Relaxed structures: Fm-3m KCl(100) on P-4m2 AlGaAs2(100) [zincblende (110)]

6 cells of KCl(100) on 5 of AlGaAs2(100), with [01-3] along [02-1]; the film is strained by +1.2% and −4.2% in the plane and +0.6% along its normal. The learned potential PET-MAD placed the film on the substrate, for up to three pairs of terminations. DFT then relaxed up to 6 Å on each side of the interface, with the rest of the substrate held and the rest of the film rigid, and the same atoms of each slab alone.

The interface (30 Al, 60 As, 36 Cl, 30 Ga and 36 K atoms), relaxed in r2SCAN+rVV10:
192
Lattice="-7.9918 5.6719 0 -3.9959 -11.3438 0 0 0 56" pbc="T T F"
As -5.997 -7.261 7.318
As -9.993 -1.589 7.318
As -5.997 -1.589 7.318
As -2.001 -1.589 7.318
As -5.997 4.082 7.318
Ga -7.995 -6.09 8.009
Ga -3.999 -6.09 8.009
Ga -7.995 -0.418 8.009
Ga -3.999 -0.418 8.009
Ga -7.995 5.254 8.009
Al -5.994 -8.497 9.449
Al -9.99 -2.825 9.449
Al -5.994 -2.825 9.449
Al -1.998 -2.825 9.449
Al -5.994 2.846 9.449
As -3.998 -9.912 9.567
As -7.994 -4.241 9.567
As -3.998 -4.24 9.567
As -7.994 1.431 9.567
As -3.998 1.431 9.567
As -5.991 -7.128 11.521
As -9.987 -1.456 11.521
As -5.991 -1.456 11.521
As -1.995 -1.456 11.521
As -5.991 4.216 11.521
Ga -7.988 -5.69 11.565
Ga -3.992 -5.69 11.565
Ga -7.988 -0.018 11.565
Ga -3.992 -0.018 11.565
Ga -7.988 5.654 11.565
As -3.996 -9.923 13.543
Al -5.994 -8.508 13.543
As -7.992 -4.251 13.543
As -3.996 -4.251 13.543
Al -9.99 -2.836 13.543
Al -5.994 -2.836 13.543
Al -1.998 -2.836 13.543
As -7.992 1.421 13.543
As -3.996 1.421 13.543
Al -5.994 2.836 13.543
As -5.994 -7.093 15.541
Ga -7.992 -5.672 15.541
Ga -3.996 -5.672 15.541
As -9.99 -1.421 15.541
As -5.994 -1.421 15.541
As -1.998 -1.421 15.541
Ga -7.992 0 15.541
Ga -3.996 0 15.541
Ga 0 0 15.541
As -5.994 4.251 15.541
As -3.996 -9.923 17.539
Al -5.994 -8.508 17.539
As -7.992 -4.251 17.539
As -3.996 -4.251 17.539
Al -9.99 -2.836 17.539
Al -5.994 -2.836 17.539
Al -1.998 -2.836 17.539
As -7.992 1.421 17.539
As -3.996 1.421 17.539
Al -5.994 2.836 17.539
As -5.994 -7.093 19.537
Ga -7.992 -5.672 19.537
Ga -3.996 -5.672 19.537
As -9.99 -1.421 19.537
As -5.994 -1.421 19.537
As -1.998 -1.421 19.537
Ga -7.992 0 19.537
Ga -3.996 0 19.537
Ga 0 0 19.537
As -5.994 4.251 19.537
As -3.996 -9.923 21.535
Al -5.994 -8.508 21.535
As -7.992 -4.251 21.535
As -3.996 -4.251 21.535
Al -9.99 -2.836 21.535
Al -5.994 -2.836 21.535
Al -1.998 -2.836 21.535
As -7.992 1.421 21.535
As -3.996 1.421 21.535
Al -5.994 2.836 21.535
As -5.994 -7.093 23.533
Ga -7.992 -5.672 23.533
Ga -3.996 -5.672 23.533
As -9.99 -1.421 23.533
As -5.994 -1.421 23.533
As -1.998 -1.421 23.533
Ga -7.992 0 23.533
Ga -3.996 0 23.533
Ga 0 0 23.533
As -5.994 4.251 23.533
As -3.996 -9.93 25.539
Al -5.997 -8.51 25.515
As -7.991 -4.261 25.537
As -3.999 -4.27 25.547
Al -2.001 -2.851 25.511
Al -9.987 -2.831 25.532
Al -5.992 -2.835 25.546
Al -6.005 2.82 25.506
As -7.996 1.388 25.552
As -4 1.4 25.551
As -9.999 -7.061 27.49
As -5.979 -7.057 27.51
As -2.014 -1.402 27.508
Ga -4.019 -11.323 27.577
Ga -7.989 -5.644 27.579
Ga -3.977 -5.618 27.623
As -5.996 -1.472 27.59
As -9.989 -1.412 27.561
Ga -7.956 -0.008 27.604
Ga -4.042 -0.004 27.595
Al -6.016 -8.919 29.033
Al -5.992 2.453 29.047
Al -9.998 -3.275 29.123
Al -1.993 -3.239 29.073
Al -6.017 -3.012 29.522
As -4.036 -10.108 29.736
As -7.996 -4.456 29.692
As -7.979 1.267 29.728
As -4.009 1.265 29.722
As -3.978 -4.4 29.756
Cl -6.2 -1.85 31.464
K -9.96 -0.393 32.492
K -5.65 1.154 32.824
K -7.647 5.133 32.886
K -5.708 -8.24 33.03
Cl -8.724 -7.338 32.965
K -7.747 -4.486 32.992
Cl -10.591 -3.283 33.007
K -3.527 -2.616 32.984
Cl -8.594 2.221 33.132
Cl -4.844 -5.34 33.227
Cl -2.669 0.239 33.155
Cl -9.651 -0.607 36.049
K -8.715 -7.278 36.083
Cl -7.71 -4.404 36.119
K -10.701 -3.422 36.108
Cl -3.769 -2.517 36.116
Cl -5.711 1.201 36.056
Cl -7.674 5.075 36.117
Cl -5.718 -8.204 36.159
K -4.682 -5.386 36.203
K -6.735 -1.586 36.24
K -2.691 0.298 36.172
K -8.693 2.239 36.151
K -5.71 -8.189 39.265
Cl -8.707 -7.244 39.265
Cl -4.711 -5.353 39.265
K -7.708 -4.408 39.265
Cl -10.705 -3.463 39.265
K -3.712 -2.517 39.265
Cl -6.709 -1.572 39.265
K -9.706 -0.627 39.265
Cl -2.713 0.319 39.265
K -5.71 1.264 39.265
Cl -8.707 2.209 39.265
K -7.708 5.045 39.265
Cl -5.71 -8.189 42.404
K -8.707 -7.244 42.404
K -4.711 -5.353 42.404
Cl -7.708 -4.408 42.404
K -10.705 -3.463 42.404
Cl -3.712 -2.517 42.404
K -6.709 -1.572 42.404
Cl -9.706 -0.627 42.404
K -2.713 0.319 42.404
Cl -5.71 1.264 42.404
K -8.707 2.209 42.404
Cl -7.708 5.045 42.404
K -5.699 -8.187 45.538
Cl -8.702 -7.24 45.538
Cl -4.706 -5.349 45.538
K -7.697 -4.406 45.538
Cl -10.7 -3.458 45.538
K -3.701 -2.515 45.538
Cl -6.704 -1.568 45.538
K -9.695 -0.624 45.538
Cl -2.708 0.323 45.538
K -5.699 1.266 45.538
Cl -8.702 2.214 45.538
K -7.697 5.048 45.538
K -8.703 -7.245 48.644
K -4.707 -5.354 48.644
K -10.7 -3.464 48.644
K -6.705 -1.573 48.644
K -2.709 0.317 48.644
K -8.702 2.208 48.644
Cl -5.707 -8.19 48.671
Cl -7.705 -4.409 48.671
Cl -3.709 -2.518 48.671
Cl -9.703 -0.627 48.671
Cl -5.707 1.263 48.671
Cl -7.705 5.045 48.671

The strained slab of Fm-3m KCl(100) alone (36 Cl and 36 K atoms), relaxed in r2SCAN+rVV10:
72
Lattice="-7.9918 5.6719 0 -3.9959 -11.3438 0 0 0 28.8" pbc="T T F"
K -5.707 -8.186 6.599
Cl -8.707 -7.24 6.573
Cl -4.709 -5.35 6.573
K -7.703 -4.409 6.597
Cl -10.699 -3.457 6.571
K -3.708 -2.513 6.608
Cl -6.707 -1.572 6.561
K -9.7 -0.625 6.595
Cl -2.712 0.322 6.573
K -5.703 1.271 6.598
Cl -8.706 2.21 6.569
K -7.704 5.046 6.595
Cl -5.712 -8.188 9.703
K -8.706 -7.242 9.7
K -4.709 -5.354 9.698
Cl -7.709 -4.405 9.701
K -10.704 -3.462 9.7
Cl -3.71 -2.517 9.706
K -6.707 -1.571 9.69
Cl -9.706 -0.627 9.703
K -2.711 0.319 9.7
Cl -5.712 1.265 9.703
K -8.705 2.209 9.699
Cl -7.711 5.046 9.7
K -5.716 -8.185 12.833
Cl -8.713 -7.24 12.833
Cl -4.717 -5.349 12.833
K -7.714 -4.404 12.833
Cl -10.711 -3.459 12.833
K -3.718 -2.513 12.833
Cl -6.715 -1.568 12.833
K -9.712 -0.623 12.833
Cl -2.719 0.323 12.833
K -5.716 1.268 12.833
Cl -8.713 2.213 12.833
K -7.714 5.049 12.833
Cl -5.716 -8.185 15.972
K -8.713 -7.24 15.972
K -4.717 -5.349 15.972
Cl -7.714 -4.404 15.972
K -10.711 -3.459 15.972
Cl -3.718 -2.513 15.972
K -6.715 -1.568 15.972
Cl -9.712 -0.623 15.972
K -2.719 0.323 15.972
Cl -5.716 1.268 15.972
K -8.713 2.213 15.972
Cl -7.714 5.049 15.972
K -5.705 -8.183 19.105
Cl -8.707 -7.236 19.106
Cl -4.712 -5.345 19.106
K -7.703 -4.402 19.105
Cl -10.705 -3.454 19.106
K -3.707 -2.511 19.105
Cl -6.71 -1.564 19.106
K -9.701 -0.62 19.105
Cl -2.714 0.327 19.106
K -5.705 1.27 19.105
Cl -8.707 2.218 19.106
K -7.703 5.051 19.105
Cl -5.713 -8.186 22.239
K -8.708 -7.241 22.212
K -4.712 -5.351 22.212
Cl -7.711 -4.405 22.239
K -10.706 -3.46 22.212
Cl -3.715 -2.514 22.239
K -6.71 -1.569 22.212
Cl -9.709 -0.623 22.239
K -2.714 0.321 22.212
Cl -5.713 1.267 22.239
K -8.708 2.212 22.212
Cl -7.711 5.048 22.239

The interface (30 Al, 60 As, 36 Cl, 30 Ga and 36 K atoms), relaxed in r2SCAN+rVV10:
192
Lattice="-7.9918 5.6719 0 -3.9959 -11.3438 0 0 0 56" pbc="T T F"
As -4.005 -10.103 7.31
As -8.001 -4.431 7.31
As -4.005 -4.431 7.31
As -8.001 1.241 7.31
As -4.005 1.241 7.31
Al -6.002 -8.917 7.967
Al -9.998 -3.245 7.967
Al -6.002 -3.245 7.967
Al -2.006 -3.245 7.967
Al -6.002 2.427 7.967
Ga -3.996 -11.322 9.457
As -9.991 -7.084 9.549
As -5.995 -7.084 9.549
Ga -7.992 -5.65 9.457
Ga -3.996 -5.65 9.457
As -9.991 -1.412 9.549
As -5.995 -1.412 9.549
As -1.999 -1.412 9.549
Ga -7.992 0.022 9.457
Ga -3.996 0.022 9.457
As -3.999 -9.939 11.524
Al -5.996 -8.516 11.549
As -7.995 -4.267 11.524
As -3.999 -4.267 11.524
Al -9.992 -2.844 11.549
Al -5.996 -2.844 11.549
Al -2 -2.844 11.549
As -7.995 1.404 11.524
As -3.999 1.405 11.524
Al -5.996 2.828 11.549
As -5.994 -7.093 13.534
Ga -7.992 -5.672 13.534
Ga -3.996 -5.672 13.534
As -9.99 -1.421 13.534
As -5.994 -1.421 13.534
As -1.998 -1.421 13.534
Ga -7.992 0 13.534
Ga -3.996 0 13.534
Ga 0 0 13.534
As -5.994 4.251 13.534
As -3.996 -9.923 15.532
Al -5.994 -8.508 15.532
As -7.992 -4.251 15.532
As -3.996 -4.251 15.532
Al -9.99 -2.836 15.532
Al -5.994 -2.836 15.532
Al -1.998 -2.836 15.532
As -7.992 1.421 15.532
As -3.996 1.421 15.532
Al -5.994 2.836 15.532
As -5.994 -7.093 17.53
Ga -7.992 -5.672 17.53
Ga -3.996 -5.672 17.53
As -9.99 -1.421 17.53
As -5.994 -1.421 17.53
As -1.998 -1.421 17.53
Ga -7.992 0 17.53
Ga -3.996 0 17.53
Ga 0 0 17.53
As -5.994 4.251 17.53
As -3.996 -9.923 19.528
Al -5.994 -8.508 19.528
As -7.992 -4.251 19.528
As -3.996 -4.251 19.528
Al -9.99 -2.836 19.528
Al -5.994 -2.836 19.528
Al -1.998 -2.836 19.528
As -7.992 1.421 19.528
As -3.996 1.421 19.528
Al -5.994 2.836 19.528
As -5.994 -7.093 21.526
Ga -7.992 -5.672 21.526
Ga -3.996 -5.672 21.526
As -9.99 -1.421 21.526
As -5.994 -1.421 21.526
As -1.998 -1.421 21.526
Ga -7.992 0 21.526
Ga -3.996 0 21.526
Ga 0 0 21.526
As -5.994 4.251 21.526
As -3.996 -9.923 23.524
Al -5.994 -8.508 23.524
As -7.992 -4.251 23.524
As -3.996 -4.251 23.524
Al -9.99 -2.836 23.524
Al -5.994 -2.836 23.524
Al -1.998 -2.836 23.524
As -7.992 1.421 23.524
As -3.996 1.421 23.524
Al -5.994 2.836 23.524
As -5.994 -7.125 25.54
Ga -11.983 -5.67 25.541
Ga -7.992 -5.695 25.493
Ga -4.002 -5.694 25.492
As -9.992 -1.447 25.547
As -5.988 -1.44 25.544
As -1.988 -1.439 25.537
Ga -7.991 -0.018 25.497
Ga -3.987 -0.015 25.505
As -5.994 4.228 25.545
As -7.999 -4.23 27.481
As -4 -4.23 27.48
As -7.98 1.446 27.488
As -3.988 1.421 27.514
As -4 -9.955 27.576
Al -5.973 -8.509 27.595
Al -10.019 -2.844 27.595
Al -6.004 -2.822 27.596
Al -1.994 -2.817 27.586
Al -5.974 2.861 27.61
Ga -7.988 -6.081 29.016
Ga -3.995 -6.081 29.017
Ga -8 -0.399 29.026
Ga -3.994 -0.43 29.075
Ga -7.991 5.425 29.424
As -5.991 -7.247 29.715
As -9.989 -1.573 29.704
As -6.013 -1.587 29.739
As -2.013 -1.624 29.707
As -5.955 4.079 29.727
Cl -4.058 -10.559 31.613
K -3.168 1.743 32.785
K -3.068 -7.821 32.908
K -8.993 -6.048 32.924
K -5.08 -3.969 32.938
K -1.095 -2.154 32.933
Cl -2.095 -4.98 32.993
K -7.092 -0.343 33.022
Cl -8.123 -3.195 33.055
Cl -4.033 -1.109 33.113
Cl -6.018 -6.855 33.24
Cl -6.151 2.524 33.17
Cl -3.083 -7.891 36.092
Cl -9.139 -5.974 36.103
K -2.09 -5.019 36.097
Cl -5.067 -4.051 36.143
K -8.067 -3.157 36.133
Cl -1.065 -2.158 36.104
Cl -3.017 1.603 36.072
K -4.085 -10.691 36.243
K -6.083 -6.88 36.214
K -4.078 -1.217 36.156
Cl -7.097 -0.319 36.165
K -6.054 2.499 36.18
Cl -4.08 -10.707 39.276
K -3.081 -7.871 39.276
Cl -6.078 -6.926 39.276
K -9.075 -5.981 39.276
Cl -2.082 -5.035 39.276
K -5.079 -4.09 39.276
Cl -8.076 -3.145 39.276
K -1.083 -2.199 39.276
Cl -4.08 -1.254 39.276
K -7.077 -0.309 39.276
K -3.081 1.582 39.276
Cl -6.078 2.527 39.276
K -4.08 -10.707 42.414
Cl -3.081 -7.871 42.414
K -6.078 -6.926 42.414
Cl -9.075 -5.981 42.414
K -2.082 -5.035 42.414
Cl -5.079 -4.09 42.414
K -8.076 -3.145 42.414
Cl -1.083 -2.199 42.414
K -4.08 -1.254 42.414
Cl -7.077 -0.309 42.414
Cl -3.081 1.582 42.414
K -6.078 2.527 42.414
Cl -4.074 -10.703 45.549
K -3.069 -7.869 45.548
Cl -6.072 -6.921 45.549
K -9.063 -5.978 45.548
Cl -2.076 -5.031 45.549
K -5.067 -4.088 45.548
Cl -8.07 -3.14 45.549
K -1.071 -2.197 45.548
Cl -4.074 -1.25 45.549
K -7.065 -0.306 45.548
K -3.069 1.584 45.548
Cl -6.072 2.532 45.549
K -4.075 -10.708 48.655
Cl -3.078 -7.872 48.681
K -6.073 -6.927 48.655
Cl -9.071 -5.981 48.681
K -2.077 -5.036 48.655
Cl -5.075 -4.091 48.681
K -8.071 -3.146 48.655
Cl -1.08 -2.2 48.681
K -4.075 -1.255 48.655
Cl -7.073 -0.309 48.681
Cl -3.078 1.581 48.681
K -6.073 2.526 48.655
